Relaxed structures: FeBi2F8

One point defect at a time was put into FeBi2F8: F vacancy (2-fold site); Bi interstitial. The perfect cell has 33 atoms. Its lattice was held, and the atoms relaxed.

FeBi2F8 (C2/m), spin-polarized, relaxed in r2SCAN:
{"group": "C2/m", "cell": {"a": 9.887, "b": 7.317, "c": 4.68, "beta": 109.11}, "sites": [["Bi", "4i", 0.1769, 0.5, 0.3565], ["F", "4i", 0.0891, 0.5, 0.8353], ["F", "4i", 0.1281, 0, 0.7549], ["F", "8j", 0.1482, 0.1888, 0.2652], ["Fe", "2a", 0, 0, 0]]}

A neutral F vacancy (2-fold site) in FeBi2F8 (C2/m), 33-atom cell, spin-polarized, relaxed in r2SCAN:
32
Lattice="0 7.3165 0 6.4987 -3.6583 -4.3888 -8.3318 0 -4.4649" pbc="T T T"
F -3.402 3.658 -7.771
F -0.987 -2.282 -7.599
F -0.987 2.282 -7.599
Bi -0.525 0 -7.256
Bi -4.499 0 -6.021
Bi -0.213 3.658 -5.789
F 0.411 -1.336 -5.558
F 0.411 1.336 -5.558
F -4.143 2.263 -5.639
F -4.143 5.053 -5.639
F -6.629 0 -5.463
F 3.152 0 -5.474
F -2.213 0 -5.204
F 2.845 3.658 -5.072
Fe -3.131 3.658 -4.625
Fe 1.516 0 -4.395
F -4.426 0 -3.824
F 5.328 0 -3.664
F -4.996 3.658 -3.461
F 0.461 3.658 -3.513
F -2.333 2.281 -3.391
F -2.333 5.036 -3.391
F -0.115 0 -3.295
F 2.551 -1.393 -3.215
F 2.551 1.393 -3.215
Bi -2.271 0 -2.881
Bi 2.763 3.658 -2.942
Bi -1.173 3.658 -1.495
F -1.061 1.39 -1.192
F -1.061 5.926 -1.192
F 1.071 3.658 -0.753
Fe 0.003 0 -0.07

A neutral F vacancy (2-fold site) in FeBi2F8 (C2/m), 33-atom cell, spin-polarized, relaxed in PBEsol:
32
Lattice="0 7.3098 0 6.4696 -3.6549 -4.364 -8.3093 0 -4.4616" pbc="T T T"
F -2.975 0 -8.055
F -1.041 -2.298 -7.52
F -1.041 2.298 -7.52
Bi -0.509 0 -7.235
Bi -4.46 0 -6.021
F -4.146 2.28 -5.687
Bi -0.377 3.655 -5.697
F -4.146 5.03 -5.687
F 0.422 -1.352 -5.553
F 0.422 1.352 -5.553
F 3.116 0 -5.45
F -6.608 0 -5.417
F -2.202 0 -5.228
F 2.791 3.655 -5.097
Fe -3.117 3.655 -4.616
Fe 1.502 0 -4.383
F -4.391 0 -3.796
F -4.946 3.655 -3.496
F 0.383 3.655 -3.466
F -2.27 2.3 -3.357
F -2.27 5.01 -3.357
F -0.103 0 -3.3
F 4.9 3.655 -3.327
F 2.527 -1.382 -3.197
F 2.527 1.382 -3.197
Bi -2.272 0 -2.851
Bi 2.755 3.655 -2.925
Bi -1.168 3.655 -1.5
F -1.042 1.376 -1.198
F -1.042 5.934 -1.198
F 1.087 3.655 -0.77
Fe 0.015 0 -0.073

A neutral Bi interstitial in FeBi2F8 (C2/m), 33-atom cell, spin-polarized, relaxed in r2SCAN:
{"group": "C2", "cell": {"a": 15.684, "b": 7.317, "c": 9.453, "beta": 117.78}, "sites": [["Bi", "2b", 0, 0.1125, 0.5], ["Bi", "4c", 0.0552, 0.4897, 0.2326], ["Bi", "4c", 0.162, 0.9549, 0.4214], ["Bi", "4c", 0.2341, 0.9606, 0.9207], ["F", "4c", 0.0508, 0.8095, 0.1732], ["F", "4c", 0.0522, 0.3865, 0.6716], ["F", "4c", 0.0596, 0.1731, 0.2049], ["F", "4c", 0.0696, 0.6843, 0.4399], ["F", "4c", 0.0861, 0.9419, 0.7142], ["F", "4c", 0.0927, 0.4658, 0.0199], ["F", "4c", 0.1336, 0.03, 0.0125], ["F", "4c", 0.1409, 0.3559, 0.4858], ["F", "4c", 0.177, 0.6356, 0.8557], ["F", "4c", 0.212, 0.5931, 0.3471], ["F", "4c", 0.2231, 0.2682, 0.8643], ["F", "4c", 0.2362, 0.756, 0.6503], ["Fe", "2a", 0, 0.0087, 0], ["Fe", "4c", 0.1515, 0.5441, 0.6445]]}

A neutral Bi interstitial in FeBi2F8 (C2/m), 33-atom cell, spin-polarized, relaxed in PBEsol:
{"group": "C2", "cell": {"a": 15.608, "b": 7.31, "c": 9.431, "beta": 117.77}, "sites": [["Bi", "2b", 0, 0.1182, 0.5], ["Bi", "4c", 0.0539, 0.4899, 0.2333], ["Bi", "4c", 0.1624, 0.9564, 0.4228], ["Bi", "4c", 0.2347, 0.9581, 0.9209], ["F", "4c", 0.0487, 0.8092, 0.1713], ["F", "4c", 0.0548, 0.3938, 0.6726], ["F", "4c", 0.0568, 0.1714, 0.1995], ["F", "4c", 0.0725, 0.6814, 0.4429], ["F", "4c", 0.0869, 0.9456, 0.7136], ["F", "4c", 0.0932, 0.468, 0.0195], ["F", "4c", 0.1312, 0.0252, 0.0128], ["F", "4c", 0.1396, 0.3494, 0.4839], ["F", "4c", 0.18, 0.6359, 0.8539], ["F", "4c", 0.2118, 0.5955, 0.3484], ["F", "4c", 0.2241, 0.266, 0.8642], ["F", "4c", 0.2385, 0.7612, 0.6547], ["Fe", "2a", 0, 0.005, 0], ["Fe", "4c", 0.1587, 0.5413, 0.6445]]}
